Relaxed surfaces of CsBaBi (Pnma)

Miller indices refer to the conventional cell with roughly a = 10.0 Å, b = 5.9 Å, c = 10.3 Å. A slab's termination, or an adsorbate's site, needn't be the most stable one. Unless it was free, the lattice is the bulk crystal's, which may come from another functional.

A (101) slab (8 Ba, 8 Bi and 8 Cs atoms), relaxed in r2SCAN:
24
Lattice="5.9554 0 0 0 14.3196 0 0 0 28.3621" pbc="T T F"
Cs 4.467 12.73 7.705
Cs 1.489 6.515 8.273
Bi 1.489 10.227 8.749
Ba 4.467 2.987 8.914
Bi 1.489 1.47 9.642
Ba 4.467 9.233 10.232
Bi 4.467 5.744 11.064
Ba 1.489 12.576 11.21
Ba 1.489 4.094 12.086
Cs 4.467 1.184 12.842
Bi 4.467 11.528 13.013
Cs 1.489 8.578 13.098
Bi 1.489 2.792 15.349
Cs 4.467 5.742 15.264
Cs 1.489 13.136 15.52
Ba 4.467 10.226 16.276
Ba 4.467 1.743 17.152
Bi 1.489 8.576 17.298
Ba 1.489 5.086 18.13
Bi 4.467 12.85 18.72
Ba 1.489 11.333 19.448
Bi 4.467 4.093 19.613
Cs 4.467 7.804 20.089
Cs 1.489 1.59 20.658

A (100) slab (8 Ba, 8 Bi and 8 Cs atoms), relaxed in r2SCAN:
24
Lattice="5.9554 0 0 0 10.234 0 0 0 36.2131" pbc="T T F"
Cs 1.489 7.001 8.401
Ba 1.489 0.992 9.653
Bi 4.467 9.252 10.042
Bi 1.489 4.106 11.113
Ba 4.467 5.942 11.544
Cs 4.467 1.789 12.998
Cs 1.489 8.436 13.216
Ba 1.489 4.26 14.643
Bi 4.467 6.14 15.128
Bi 1.489 1.018 16.071
Ba 4.467 9.371 16.589
Cs 4.467 3.338 18.005
Cs 1.489 6.896 18.208
Ba 1.489 0.863 19.624
Bi 4.467 9.216 20.142
Bi 1.489 4.094 21.085
Ba 4.467 5.974 21.57
Cs 4.467 1.798 22.997
Cs 1.489 8.445 23.215
Ba 1.489 4.292 24.669
Bi 4.467 6.128 25.1
Bi 1.489 0.982 26.171
Ba 4.467 9.242 26.56
Cs 4.467 3.233 27.812

A (001) slab (8 Ba, 8 Bi and 8 Cs atoms), relaxed in r2SCAN:
24
Lattice="5.9554 0 0 0 10.0158 0 0 0 35.2712" pbc="T T F"
Cs 4.467 0.579 7.937
Ba 1.489 6.211 9.074
Bi 1.489 2.819 9.172
Bi 4.467 7.149 10.773
Ba 4.467 3.508 10.906
Cs 1.489 9.992 11.768
Cs 1.489 5.015 13.34
Bi 4.467 2.035 14.144
Ba 4.467 8.495 14.145
Ba 1.489 1.478 15.979
Bi 1.489 7.931 16.035
Cs 4.467 4.894 16.91
Cs 4.467 9.902 18.361
Bi 1.489 2.923 19.236
Ba 1.489 6.486 19.292
Ba 4.467 3.487 21.126
Bi 4.467 7.043 21.127
Cs 1.489 0.007 21.932
Cs 1.489 4.984 23.503
Ba 4.467 8.516 24.365
Bi 4.467 2.141 24.498
Bi 1.489 7.826 26.099
Ba 1.489 1.203 26.197
Cs 4.467 5.587 27.334

A (201) slab (12 Ba, 12 Bi and 12 Cs atoms), relaxed in r2SCAN:
36
Lattice="5.9554 0 0 0 22.7873 0 0 0 28.8507" pbc="T T F"
Ba 4.467 4.116 8.165
Cs 1.489 7.915 8.569
Ba 1.489 21.931 8.558
Bi 1.489 2.542 8.671
Cs 1.489 17.719 9.323
Bi 4.467 20.406 9.811
Bi 1.489 11.376 10.114
Cs 4.467 14.023 10.228
Bi 4.467 6.331 10.929
Ba 4.467 9.92 11.188
Cs 4.467 1.337 11.403
Ba 1.489 4.492 11.58
Ba 4.467 18.259 12.683
Bi 1.489 16.376 13.028
Cs 1.489 21.242 13.101
Ba 1.489 12.816 13.218
Cs 1.489 8.479 13.799
Bi 1.489 2.305 14.33
Bi 4.467 11.29 14.521
Cs 4.467 5.115 15.051
Ba 4.467 0.778 15.633
Cs 4.467 15.14 15.75
Bi 4.467 20.006 15.823
Ba 1.489 18.123 16.167
Ba 4.467 9.103 17.271
Cs 1.489 12.258 17.447
Ba 1.489 3.675 17.662
Bi 1.489 7.264 17.921
Cs 1.489 22.359 18.622
Bi 4.467 2.219 18.737
Bi 1.489 15.976 19.04
Cs 4.467 18.663 19.528
Bi 4.467 11.052 20.179
Cs 4.467 5.68 20.281
Ba 4.467 14.451 20.293
Ba 1.489 9.478 20.685
